Relaxed surfaces of Fe4CoAl2 (R-3m)

Miller indices refer to the conventional cell with roughly a = 4.0 Å, c = 17.5 Å. A slab's termination, or an adsorbate's site, needn't be the most stable one. Unless it was free, the lattice is the bulk crystal's, which may come from another functional.

A (11-20) slab (12 Al, 6 Co and 24 Fe atoms, net moment 68 μB), relaxed in r2SCAN:
42
Lattice="6.279 0 0 -2.6498 6.5492 0 0 0 24.3374" pbc="T T F"
Al 4.619 1.813 7.019
Fe 0.715 2.842 7.013
Fe 2.915 3.707 7.013
Al -0.99 4.736 7.019
Fe 2.201 0.918 7.12
Fe 1.428 5.632 7.12
Co 0 0 7.213
Fe 4.224 0.424 9.093
Al 0.342 1.43 9.137
Fe 2.725 2.385 9.082
Co -1.325 3.275 9.099
Fe 0.904 4.165 9.082
Al 3.287 5.119 9.137
Fe -0.595 6.125 9.093
Fe 2.217 0.902 11.147
Al 4.6 1.86 11.139
Al -0.971 4.689 11.139
Fe 1.413 5.647 11.147
Co 0 0 11.163
Fe 0.743 2.848 11.151
Fe 2.886 3.701 11.151
Fe 4.211 0.426 13.186
Al 0.354 1.414 13.198
Fe 2.737 2.373 13.191
Co -1.325 3.275 13.174
Fe 0.892 4.177 13.191
Al 3.275 5.135 13.198
Fe -0.582 6.123 13.186
Co 0 0 15.239
Al 4.612 1.844 15.201
Fe 0.73 2.85 15.244
Fe 2.899 3.699 15.244
Al -0.982 4.705 15.201
Fe 2.229 0.89 15.255
Fe 1.4 5.659 15.255
Co -1.325 3.275 17.125
Fe 2.753 2.357 17.218
Fe 0.876 4.192 17.218
Fe 4.239 0.433 17.325
Al 0.335 1.461 17.318
Al 3.294 5.088 17.318
Fe -0.61 6.116 17.325

A (10-17) slab (12 Al, 6 Co and 24 Fe atoms, net moment 67.7 μB), relaxed in r2SCAN:
42
Lattice="4.0789 0 0 -2.0395 10.0904 0 0 0 24.497" pbc="T T F"
Al 2.039 2.836 7.062
Fe 0 4.329 7.146
Fe 0 7.232 7.083
Al 0 10.084 7.1
Co 0 1.447 7.236
Fe 2.039 8.592 7.206
Fe 2.039 5.751 7.283
Fe 0 0.042 9.113
Fe 2.039 7.257 9.108
Fe 2.039 1.378 9.233
Co 2.039 4.303 9.153
Al 0 5.778 9.21
Fe 0 8.587 9.243
Al 0 2.845 9.264
Fe 2.039 0.054 11.136
Fe 2.039 2.94 11.143
Al 2.039 5.752 11.244
Co 0 7.217 11.216
Al 2.039 8.654 11.216
Fe 0 1.369 11.327
Fe 0 4.274 11.307
Fe 0 2.931 13.19
Fe 0 5.836 13.17
Al 2.039 1.453 13.253
Al 0 8.641 13.281
Co 2.039 10.078 13.281
Fe 2.039 4.265 13.354
Fe 2.039 7.151 13.361
Al 0 4.36 15.233
Al 0 1.427 15.287
Co 2.039 2.902 15.344
Fe 2.039 5.827 15.264
Fe 2.039 8.708 15.254
Fe 0 7.163 15.384
Fe 0 10.038 15.389
Fe 2.039 1.454 17.214
Co 0 5.758 17.261
Fe 0 8.703 17.291
Fe 0 2.876 17.351
Al 2.039 4.369 17.435
Al 2.039 7.211 17.397
Fe 2.039 10.063 17.415

A (0001) slab (8 Al, 4 Co and 16 Fe atoms, net moment 45.5 μB), relaxed in r2SCAN:
28
Lattice="4.0789 0 0 0 7.0649 0 0 0 25.7812" pbc="T T F"
Co 0 0.018 7.355
Al 2.039 5.733 7.851
Al 0 2.459 7.971
Fe 2.039 1.104 8.663
Fe 0 4.793 8.835
Fe 2.039 3.514 9.349
Fe 0 0.028 9.592
Fe 0 2.39 10.498
Fe 2.039 5.858 10.497
Fe 2.039 1.163 11.049
Fe 0 4.719 11.157
Al 2.039 3.527 12.003
Al 0 0.001 12.104
Co 0 2.369 12.892
Co 2.039 5.874 12.889
Al 2.039 1.176 13.677
Al 0 4.715 13.778
Fe 2.039 3.524 14.624
Fe 0 0.015 14.732
Fe 0 2.385 15.284
Fe 2.039 5.853 15.283
Fe 2.039 1.149 16.189
Fe 0 4.728 16.432
Fe 2.039 3.449 16.946
Fe 0 0.074 17.119
Al 2.039 5.783 17.81
Al 0 2.51 17.93
Co 2.039 1.16 18.427

A (10-14) slab (8 Al, 4 Co and 16 Fe atoms, net moment 46.1 μB), relaxed in r2SCAN with the first 10 atoms held:
28
Lattice="4.0789 0 0 0 7.4875 0 0 0 24.608" pbc="T T F"
Fe 2.039 6.863 10.595
Al 0 0.817 10.943
Co 2.039 2.222 11.32
Al 0 3.627 11.698
Fe 2.039 5.069 12.046
Fe 0 6.303 12.562
Fe 2.039 0.363 12.825
Fe 0 1.597 13.341
Al 2.039 3.039 13.689
Co 0 4.444 14.066
Fe 0 1.944 7.208
Fe 2.039 3.463 7.42
Fe 0 4.68 7.864
Al 2.039 6.128 8.143
Co 0 7.413 8.617
Al 2.039 1.338 8.875
Fe 0 2.81 9.308
Fe 2.039 4.096 9.818
Fe 0 5.615 10.114
Al 2.039 5.864 14.388
Fe 0 7.265 14.785
Fe 2.039 1.05 15.296
Fe 0 2.645 15.663
Fe 2.039 4.001 16.063
Al 0 5.273 16.554
Co 2.039 6.643 16.724
Al 0 0.497 17.176
Fe 2.039 2.051 17.408

A (01-15) slab (20 Al, 10 Co and 40 Fe atoms, net moment 114.3 μB), relaxed in r2SCAN:
70
Lattice="8.1579 0 0 2.0395 8.279 0 0 0 26.5577" pbc="T T F"
Co 8.158 0.216 7.234
Fe 1.959 2.119 7.515
Fe 6.205 2.092 7.508
Fe 4.084 3.977 7.909
Fe 8.154 4.019 7.92
Al 2.046 6.042 8.063
Al 6.112 5.947 8.213
Al 4.127 8.014 8.491
Al 8.109 8.007 8.486
Fe 4.079 1.62 8.754
Fe 8.163 1.749 8.894
Fe 6.112 3.693 9.147
Fe 2.047 3.756 9.124
Co 4.077 5.747 9.508
Co 8.159 5.756 9.504
Fe 2.039 7.834 9.939
Fe 6.118 7.792 9.953
Fe 2.07 1.579 10.334
Fe 6.091 1.558 10.338
Al 4.075 3.485 10.615
Al 8.162 3.53 10.648
Al 6.117 5.52 11.006
Al 2.041 5.552 10.981
Fe 8.161 7.449 11.24
Fe 4.076 7.451 11.236
Fe 4.079 1.177 11.608
Fe 8.159 1.179 11.593
Co 2.046 3.27 12.031
Co 6.113 3.251 12.042
Fe 4.075 5.327 12.462
Fe 8.162 5.332 12.464
Fe 2.041 7.342 12.817
Fe 6.118 7.341 12.813
Al 2.045 0.983 13.075
Al 6.113 0.977 13.083
Al 4.073 3.015 13.482
Al 8.164 3.021 13.475
Fe 2.04 4.936 13.745
Fe 6.117 4.935 13.741
Fe 4.083 6.95 14.096
Fe 8.154 6.945 14.094
Co 4.072 0.728 14.526
Co 8.164 0.746 14.516
Fe 2.04 2.821 14.95
Fe 6.117 2.819 14.964
Fe 4.082 4.826 15.321
Fe 8.155 4.828 15.318
Al 6.117 6.725 15.576
Al 2.041 6.756 15.552
Al 2.043 0.513 15.942
Al 6.114 0.468 15.91
Fe 4.049 2.419 16.224
Fe 8.186 2.439 16.22
Fe 6.119 4.442 16.618
Fe 2.039 4.485 16.605
Co 4.081 6.53 17.05
Co 8.156 6.52 17.053
Fe 4.071 0.242 17.434
Fe 8.164 0.304 17.411
Fe 6.113 2.249 17.663
Fe 2.04 2.378 17.804
Al 4.031 4.263 18.066
Al 8.206 4.27 18.072
Al 2.046 6.33 18.345
Al 6.112 6.235 18.495
Fe 2.034 0.021 18.649
Fe 8.162 8.258 18.638
Fe 4.159 1.879 19.043
Fe 8.071 1.906 19.05
Co 6.118 3.782 19.324

A (01-18) slab (12 Al, 6 Co and 24 Fe atoms, net moment 69.3 μB), relaxed in r2SCAN:
42
Lattice="4.0789 0 0 0 11.0731 0 0 0 25.3868" pbc="T T F"
Fe 0 4.174 7.136
Al 0 1.637 7.544
Fe 2.039 5.781 7.934
Fe 2.039 3.269 8.224
Co 0 10.296 8.185
Al 0 7.711 8.517
Fe 2.039 0.848 8.802
Fe 0 5.284 9.09
Al 2.039 9.469 9.309
Fe 0 2.885 9.748
Co 2.039 7.082 9.889
Fe 0 0.365 10.139
Al 2.039 4.646 10.449
Fe 0 9.068 10.746
Fe 2.039 2.136 10.828
Al 0 6.607 11.284
Fe 2.039 10.901 11.564
Co 0 4.151 11.785
Fe 2.039 8.37 11.927
Al 0 1.702 12.307
Fe 2.039 6.033 12.653
Fe 0 10.266 12.734
Al 2.039 3.525 13.08
Fe 0 7.929 13.46
Co 2.039 1.075 13.602
Fe 0 5.398 13.823
Al 2.039 9.693 14.103
Fe 0 3.09 14.559
Fe 2.039 7.232 14.641
Al 0 0.58 14.938
Fe 2.039 4.862 15.248
Co 0 9.218 15.498
Fe 2.039 2.342 15.639
Al 0 6.831 16.077
Fe 2.039 11.016 16.296
Fe 0 4.379 16.585
Al 2.039 8.588 16.869
Fe 0 1.958 17.163
Co 2.039 6.003 17.202
Fe 0 10.518 17.452
Al 2.039 3.589 17.843
Fe 2.039 1.052 18.25
